Relaxed crystal structures

V2B4O11 (P1), relaxed in r2SCAN+U:
{"group": "P1", "cell": {"a": 8.848, "b": 9.149, "c": 9.805, "alpha": 71.78, "beta": 120.03, "gamma": 68.61}, "sites": [["B", "1a", 0.259, 0.259, 0], ["B", "1a", 0.0603, 0.1241, 0.9909], ["B", "1a", 0.9303, 0.9618, 0.0756], ["B", "1a", 0.0624, 0.894, 0.9259], ["V", "1a", 0.7488, 0.0008, 0.2582], ["V", "1a", 1.0052, 0.6956, 0.7416], ["O", "1a", 0.9771, 0.8607, 0.006], ["O", "1a", 0.1073, 0.0234, 0.921], ["O", "1a", 0.9689, 0.0956, 0.0656], ["O", "1a", 0.0954, 0.2582, 0.9795], ["O", "1a", 0.4705, 0.0827, 0.1233], ["O", "1a", 0.2167, 0.434, 0.9024], ["O", "1a", 0.8469, 0.9253, 0.1547], ["O", "1a", 0.1051, 0.7991, 0.8522], ["O", "1a", 0.9297, 0.799, 0.5114], ["O", "1a", 0.7459, 0.1761, 0.2484], ["O", "1a", 0.7887, 0.7506, 0.6985]]}
